Relaxed structures: I-4 Cu2ZnSnS4(001) on P42/nmc HfO2(001)

2 cells of Cu2ZnSnS4(001) on 5 of HfO2(001), with [1-10] along [120]; the film is strained by +4.4% and +4.4% in the plane and −6.3% along its normal. The learned potential PET-MAD placed the film on the substrate, for up to three pairs of terminations. DFT then relaxed up to 6 Å on each side of the interface, with the rest of the substrate held and the rest of the film rigid, and the same atoms of each slab alone.

The interface (20 Cu, 35 Hf, 70 O, 40 S, 10 Sn and 10 Zn atoms), relaxed in r2SCAN+rVV10:
185
Lattice="3.5642 7.1284 0 -7.1284 3.5642 0 0 0 57.6" pbc="T T F"
O -5.373 3.572 6.997
O -1.809 3.572 6.997
O 1.755 3.572 6.997
O -1.809 7.136 6.997
O 1.755 7.136 6.997
Hf -1.805 1.789 7.942
Hf -5.369 5.354 7.942
Hf -1.805 5.354 7.942
Hf 1.76 5.354 7.942
Hf -1.805 8.918 7.942
O -0.022 1.791 8.875
O -3.586 5.355 8.875
O -0.022 5.355 8.875
O -3.586 8.92 8.875
O -0.022 8.92 8.875
O -5.367 3.571 9.607
O -1.803 3.571 9.607
O 1.761 3.571 9.607
O -1.803 7.135 9.607
O 1.761 7.135 9.607
Hf -3.588 3.565 10.58
Hf -0.024 3.565 10.58
Hf -3.588 7.129 10.58
Hf -0.024 7.129 10.58
Hf 3.541 7.129 10.58
O -0.004 1.783 11.578
O -3.569 5.347 11.578
O -0.004 5.347 11.578
O -3.569 8.911 11.578
O -0.004 8.911 11.578
O -5.345 3.564 12.176
O -1.78 3.564 12.176
O -5.345 7.129 12.176
O -1.78 7.129 12.176
O 1.784 7.129 12.176
Hf -1.782 1.782 13.19
Hf -5.346 5.346 13.19
Hf -1.782 5.346 13.19
Hf 1.782 5.346 13.19
Hf -1.782 8.911 13.19
O -3.564 1.782 14.228
O 0 1.782 14.228
O -3.564 5.346 14.228
O 0 5.346 14.228
O -3.564 8.911 14.228
O -5.346 3.564 14.727
O -1.782 3.564 14.727
O 1.782 3.564 14.727
O -1.782 7.128 14.727
O 1.782 7.128 14.727
Hf 0 0 15.766
Hf -3.564 3.564 15.766
Hf 0 3.564 15.766
Hf -3.564 7.128 15.766
Hf 0 7.128 15.766
O -3.564 1.782 16.804
O 0 1.782 16.804
O -3.564 5.346 16.804
O 0 5.346 16.804
O -3.564 8.911 16.804
O -5.346 3.564 17.304
O -1.782 3.564 17.304
O 1.782 3.564 17.304
O -1.782 7.128 17.304
O 1.782 7.128 17.304
Hf -1.782 1.782 18.342
Hf -5.346 5.346 18.342
Hf -1.782 5.346 18.342
Hf 1.782 5.346 18.342
Hf -1.782 8.911 18.342
O -3.569 5.364 19.349
O 0.001 5.383 19.344
O 0.002 1.822 19.356
O -3.56 8.923 19.369
O -0.004 8.908 19.353
O -1.774 3.582 19.901
O 1.783 3.592 19.93
O 1.805 7.144 19.944
O -5.34 3.561 19.974
O -1.785 7.149 19.989
Hf -0.005 3.524 20.937
Hf -3.535 3.553 20.932
Hf 0.018 7.166 20.94
Hf -3.597 7.128 20.951
Hf -3.563 10.641 20.973
O 0.151 1.735 21.909
O -3.328 1.802 21.887
O -3.516 5.333 21.901
O 0.042 5.366 21.891
O -3.608 8.885 21.965
O -1.654 3.573 22.524
O -5.275 7.073 22.624
O 1.837 7.144 22.67
O -1.68 7.238 22.744
O -5.291 3.439 22.754
Hf -1.815 1.834 23.527
Hf 1.809 5.321 23.524
Hf -1.643 5.354 23.482
Hf -5.291 5.269 23.557
Hf -1.854 8.874 23.9
O -3.416 5.307 24.409
O -3.499 1.954 24.55
O 0.005 2.007 24.454
O 0.048 5.222 24.483
O -3.708 9.069 24.623
Cu -3.043 3.867 25.738
Sn 0.764 3.218 26.212
S -5.205 4.348 26.491
S -2.098 7.613 26.454
S -0.224 6.803 27.046
S -1.575 3.02 27.078
Cu -3.571 5.903 27.241
Zn -2.349 9.775 27.888
Cu 1.115 8.262 28.158
Zn -0.904 4.964 28.325
S 2.948 7.297 29.147
S 0.868 3.808 29.297
S -2.766 5.797 29.382
S -0.707 9.075 29.379
Cu 0.057 1.989 30.554
Sn 1.874 5.611 30.587
Sn -3.504 3.854 30.652
Cu -1.702 7.434 30.67
S -1.632 2.927 31.939
S -5.357 4.741 31.936
S -0.011 6.523 31.936
S -3.414 8.273 31.939
Zn -4.384 6.505 33.149
Zn 0.962 8.287 33.149
Cu -0.819 4.725 33.151
Cu -2.601 10.072 33.151
S 0.975 3.909 34.361
S -2.618 5.536 34.361
S 2.728 7.318 34.361
S -0.807 9.255 34.361
Sn 0.069 2.049 35.676
Cu -3.496 3.833 35.671
Cu 1.85 5.615 35.671
Sn -1.713 7.395 35.676
S -1.793 2.959 36.981
S -5.196 4.709 36.984
S 0.15 6.491 36.984
S -3.575 8.305 36.981
Zn -0.82 4.723 38.194
Cu -4.383 6.507 38.196
Cu 0.963 8.29 38.196
Zn -2.602 10.069 38.194
S 0.946 3.754 39.407
S -2.589 5.691 39.406
S 2.757 7.473 39.406
S -0.836 9.1 39.407
Cu 0.068 2.051 40.716
Sn -3.496 3.831 40.721
Sn 1.851 5.613 40.721
Cu -1.714 7.397 40.716
S -1.632 2.927 42.029
S -5.357 4.741 42.026
S -0.011 6.523 42.026
S -3.414 8.273 42.029
Cu -0.819 4.725 43.241
Zn -4.384 6.505 43.239
Zn 0.962 8.287 43.239
Cu -2.601 10.072 43.241
S 0.975 3.909 44.452
S -2.618 5.536 44.452
S 2.728 7.318 44.452
S -0.807 9.255 44.452
Sn 0.065 2.053 45.807
Cu -3.482 3.83 45.762
Cu 1.807 5.635 45.778
Sn -1.694 7.385 45.834
S -5.21 4.649 47.024
S -3.631 8.259 47.039
S -1.789 3.003 47.069
S 0.176 6.516 47.143
Cu -4.404 6.48 48.333
Cu 1.023 8.36 48.403
Zn -2.706 9.962 48.384
Zn -0.781 4.695 48.494
S -2.584 5.709 49.506
S -0.797 9.238 49.468
S 1.085 3.942 49.573
S 2.692 7.349 49.551
Cu 0.311 1.973 49.797
Sn -4.317 4.325 50.597

The strained slab of I-4 Cu2ZnSnS4(001) alone (20 Cu, 40 S, 10 Sn and 10 Zn atoms), relaxed in r2SCAN+rVV10:
80
Lattice="3.5642 7.1284 0 -7.1284 3.5642 0 0 0 38.4" pbc="T T F"
Sn 0.911 3.165 6.869
Cu -3.259 3.915 7.487
S -5.27 4.573 7.757
S -0.755 6.916 7.775
S -2.734 7.806 7.753
S -1.465 2.827 7.852
Cu -4.313 6.499 8.92
Cu 0.802 8.194 8.945
Zn -1.008 4.901 9
Zn -2.584 9.826 8.982
S 0.914 3.822 10.139
S 2.727 7.376 10.088
S -0.805 9.096 10.337
S -2.691 5.705 10.396
Cu 0.041 2.019 11.455
Sn 1.843 5.617 11.542
Sn -3.528 3.81 11.626
Cu -1.722 7.415 11.63
S -1.653 2.918 12.885
S -5.379 4.732 12.882
S -0.032 6.514 12.882
S -3.435 8.264 12.885
Cu -0.84 4.717 14.097
Zn -4.405 6.496 14.095
Zn 0.941 8.278 14.095
Cu -2.622 10.063 14.097
S 0.954 3.901 15.308
S -2.64 5.527 15.308
S 2.707 7.309 15.308
S -0.828 9.247 15.308
Sn 0.048 2.04 16.623
Cu -3.517 3.825 16.617
Cu 1.829 5.607 16.617
Sn -1.735 7.386 16.623
S -1.814 2.95 17.927
S -5.217 4.7 17.93
S 0.129 6.482 17.93
S -3.597 8.296 17.927
Zn -0.841 4.714 19.14
Cu -4.404 6.499 19.142
Cu 0.942 8.281 19.142
Zn -2.623 10.061 19.14
S 0.925 3.745 20.353
S -2.61 5.683 20.353
S 2.736 7.465 20.353
S -0.857 9.092 20.353
Cu 0.047 2.042 21.663
Sn -3.517 3.822 21.668
Sn 1.83 5.604 21.668
Cu -1.735 7.389 21.663
S -1.653 2.918 22.975
S -5.379 4.732 22.972
S -0.032 6.514 22.972
S -3.435 8.264 22.975
Cu -0.84 4.717 24.187
Zn -4.405 6.496 24.185
Zn 0.941 8.278 24.185
Cu -2.622 10.063 24.187
S 0.954 3.901 25.398
S -2.64 5.527 25.398
S 2.707 7.309 25.398
S -0.828 9.247 25.398
Cu -3.503 3.822 26.709
Cu 1.786 5.626 26.725
Sn 0.044 2.044 26.754
Sn -1.716 7.377 26.781
S -1.81 2.994 28.015
S -5.232 4.64 27.97
S -3.652 8.251 27.985
S 0.155 6.507 28.09
Cu -4.426 6.472 29.279
Cu 1.002 8.352 29.349
Zn -2.727 9.953 29.33
Zn -0.802 4.686 29.441
S -0.818 9.229 30.415
S 1.064 3.933 30.52
S -2.605 5.701 30.453
S 2.671 7.34 30.497
Cu 0.29 1.965 30.743
Sn -4.338 4.316 31.544

The interface (20 Cu, 35 Hf, 70 O, 40 S, 10 Sn and 10 Zn atoms), relaxed in r2SCAN+rVV10:
185
Lattice="3.5642 7.1284 0 -7.1284 3.5642 0 0 0 57.6" pbc="T T F"
O -5.373 3.572 7.036
O -1.809 3.572 7.036
O 1.755 3.572 7.036
O -1.809 7.136 7.036
O 1.755 7.136 7.036
Hf -1.805 1.789 7.98
Hf -5.369 5.354 7.98
Hf -1.805 5.354 7.98
Hf 1.76 5.354 7.98
Hf -1.805 8.918 7.98
O -0.022 1.791 8.914
O -3.586 5.355 8.914
O -0.022 5.355 8.914
O -3.586 8.92 8.914
O -0.022 8.92 8.914
O -5.367 3.571 9.645
O -1.803 3.571 9.645
O 1.761 3.571 9.645
O -1.803 7.135 9.645
O 1.761 7.135 9.645
Hf -3.588 3.565 10.618
Hf -0.024 3.565 10.618
Hf -3.588 7.129 10.618
Hf -0.024 7.129 10.618
Hf 3.541 7.129 10.618
O -0.004 1.783 11.617
O -3.569 5.347 11.617
O -0.004 5.347 11.617
O -3.569 8.911 11.617
O -0.004 8.911 11.617
O -5.345 3.564 12.215
O -1.78 3.564 12.215
O -5.345 7.129 12.215
O -1.78 7.129 12.215
O 1.784 7.129 12.215
Hf -1.782 1.782 13.228
Hf -5.346 5.346 13.228
Hf -1.782 5.346 13.228
Hf 1.782 5.346 13.228
Hf -1.782 8.911 13.228
O -3.564 1.782 14.266
O 0 1.782 14.266
O -3.564 5.346 14.266
O 0 5.346 14.266
O -3.564 8.911 14.266
O -5.346 3.564 14.766
O -1.782 3.564 14.766
O 1.782 3.564 14.766
O -1.782 7.128 14.766
O 1.782 7.128 14.766
Hf 0 0 15.804
Hf -3.564 3.564 15.804
Hf 0 3.564 15.804
Hf -3.564 7.128 15.804
Hf 0 7.128 15.804
O -3.564 1.782 16.843
O 0 1.782 16.843
O -3.564 5.346 16.843
O 0 5.346 16.843
O -3.564 8.911 16.843
O -5.346 3.564 17.342
O -1.782 3.564 17.342
O 1.782 3.564 17.342
O -1.782 7.128 17.342
O 1.782 7.128 17.342
Hf -1.782 1.782 18.38
Hf -5.346 5.346 18.38
Hf -1.782 5.346 18.38
Hf 1.782 5.346 18.38
Hf -1.782 8.911 18.38
O 0.003 1.76 19.396
O -3.567 5.334 19.393
O -0.001 5.342 19.384
O -3.565 8.908 19.381
O 0.002 8.907 19.394
O -5.363 3.574 20.026
O -1.783 3.562 19.963
O -5.356 7.085 20.023
O -1.786 7.109 19.958
O 1.758 7.103 19.972
Hf -0.015 3.469 20.998
Hf -3.539 3.589 20.979
Hf -3.534 7.063 20.965
Hf -0.009 7.093 21
Hf 3.532 7.122 20.979
O -0.437 1.73 21.903
O -0.04 5.259 21.928
O -3.669 8.868 21.928
O -0.222 8.937 21.947
O -3.554 5.339 21.953
O -1.991 3.564 22.699
O -1.87 7.088 22.65
O 1.508 7.068 22.679
O 1.56 3.347 22.833
O -5.582 3.702 22.808
Hf 1.556 5.241 23.549
Hf -1.99 8.923 23.489
Hf -1.988 1.757 23.551
Hf -1.939 5.327 23.652
Hf -5.537 5.282 24.046
O -0.114 5.234 24.532
O -3.728 8.966 24.457
O -0.357 1.784 24.572
O -0.279 8.786 24.564
O -3.621 5.348 24.651
Cu -3.407 9.69 26.373
Zn -0.16 8.463 26.534
S -5.824 4.353 26.774
S -2.319 3.015 26.94
S -0.883 6.435 27.062
S -4.641 7.988 27.091
Sn -0.556 1.847 28.181
Cu -4.206 3.529 28.211
Cu 0.914 5.548 28.345
Sn -2.759 7.227 28.387
S 0.207 3.714 29.614
S 1.878 7.252 29.577
S -1.638 9.056 29.629
S -3.527 5.287 29.654
Zn -1.643 4.518 30.827
Cu -5.229 6.322 30.849
Cu 0.12 8.113 30.827
Zn -3.465 9.915 30.838
S -2.49 2.707 32.059
S -6.171 4.596 32.059
S -0.825 6.378 32.059
S -4.272 8.054 32.059
Cu -0.766 1.872 33.368
Sn -4.329 3.651 33.373
Sn 1.017 5.434 33.373
Cu -2.548 7.218 33.368
S 0.069 3.592 34.681
S -3.386 5.497 34.678
S 1.961 7.279 34.678
S -1.713 8.939 34.681
Cu -1.661 4.543 35.893
Zn -5.223 6.324 35.891
Zn 0.123 8.106 35.891
Cu -3.443 9.889 35.893
S -2.607 2.814 37.104
S -6.054 4.489 37.104
S -0.708 6.271 37.104
S -4.389 8.16 37.104
Sn -0.765 1.869 38.419
Cu -4.33 3.654 38.413
Cu 1.016 5.436 38.413
Sn -2.547 7.216 38.419
S 0.178 3.715 39.723
S -3.496 5.374 39.726
S 1.851 7.157 39.726
S -1.604 9.061 39.723
Zn -1.659 4.542 40.936
Cu -5.225 6.325 40.938
Cu 0.121 8.107 40.938
Zn -3.441 9.888 40.936
S -2.49 2.707 42.149
S -6.171 4.596 42.149
S -0.825 6.378 42.149
S -4.272 8.054 42.149
Cu -0.766 1.872 43.459
Sn -4.329 3.651 43.464
Sn 1.017 5.434 43.464
Cu -2.548 7.218 43.459
S 0.069 3.592 44.771
S -3.386 5.497 44.768
S 1.961 7.279 44.768
S -1.713 8.939 44.771
Cu -1.662 4.545 45.994
Zn -5.222 6.328 45.994
Zn 0.124 8.109 45.977
Cu -3.445 9.888 45.964
S -2.568 2.794 47.205
S -6.044 4.471 47.188
S -0.75 6.298 47.205
S -4.403 8.183 47.192
Sn -0.881 1.541 48.526
Cu -4.429 3.389 48.478
Cu 1.104 5.691 48.481
Sn -2.435 7.547 48.533
S 0.192 3.679 49.629
S -3.522 5.417 49.625
S 1.877 7.11 50.03
S -1.626 9.106 50.036
Zn -1.678 4.523 50.253
Cu -5.236 6.317 50.456

The strained slab of I-4 Cu2ZnSnS4(001) alone (20 Cu, 40 S, 10 Sn and 10 Zn atoms), relaxed in r2SCAN+rVV10:
80
Lattice="3.5642 7.1284 0 -7.1284 3.5642 0 0 0 38.4" pbc="T T F"
S -6.008 4.504 7.417
S -4.53 7.926 7.417
Cu -3.486 9.779 7.37
S -2.512 2.783 7.526
S -0.896 6.089 7.529
Zn 0.072 8.003 7.564
Sn -0.622 1.838 8.837
Cu -4.454 3.448 8.798
Cu 1.045 5.411 8.8
Sn -2.791 7.025 8.838
S 0.187 3.699 10.193
S -3.6 5.163 10.192
S 1.841 7.147 10.152
S -1.69 8.845 10.153
Zn -1.707 4.431 11.385
Cu -5.271 6.212 11.399
Cu 0.075 7.994 11.387
Zn -3.49 9.778 11.381
S -2.54 2.595 12.608
S -6.221 4.484 12.607
S -0.874 6.266 12.607
S -4.322 7.941 12.608
Cu -0.816 1.759 13.917
Sn -4.379 3.539 13.922
Sn 0.967 5.321 13.922
Cu -2.598 7.106 13.917
S 0.019 3.48 15.23
S -3.436 5.385 15.227
S 1.911 7.167 15.227
S -1.763 8.826 15.23
Cu -1.711 4.431 16.442
Zn -5.273 6.212 16.44
Zn 0.074 7.994 16.44
Cu -3.493 9.777 16.442
S -2.656 2.702 17.653
S -6.104 4.377 17.653
S -0.758 6.159 17.653
S -4.439 8.048 17.653
Sn -0.815 1.757 18.968
Cu -4.38 3.541 18.963
Cu 0.966 5.324 18.963
Sn -2.597 7.103 18.968
S 0.129 3.602 20.272
S -3.545 5.262 20.275
S 1.801 7.044 20.275
S -1.653 8.949 20.272
Zn -1.708 4.43 21.485
Cu -5.275 6.213 21.487
Cu 0.071 7.995 21.487
Zn -3.491 9.776 21.485
S -2.54 2.595 22.698
S -6.221 4.484 22.698
S -0.874 6.266 22.698
S -4.322 7.941 22.698
Cu -0.816 1.759 24.008
Sn -4.379 3.539 24.013
Sn 0.967 5.321 24.013
Cu -2.598 7.106 24.008
S 0.019 3.48 25.32
S -3.436 5.385 25.317
S 1.911 7.167 25.317
S -1.763 8.826 25.32
Cu -1.712 4.432 26.543
Zn -5.272 6.215 26.543
Zn 0.075 7.996 26.526
Cu -3.495 9.775 26.513
S -6.094 4.359 27.737
S -4.453 8.071 27.741
S -2.618 2.682 27.754
S -0.8 6.186 27.754
Cu -4.479 3.276 29.027
Cu 1.054 5.579 29.03
Sn -0.931 1.429 29.075
Sn -2.484 7.435 29.082
S 0.142 3.566 30.178
S -3.572 5.305 30.174
S 1.827 6.997 30.579
S -1.675 8.994 30.585
Zn -1.727 4.411 30.802
Cu -5.285 6.204 31.005
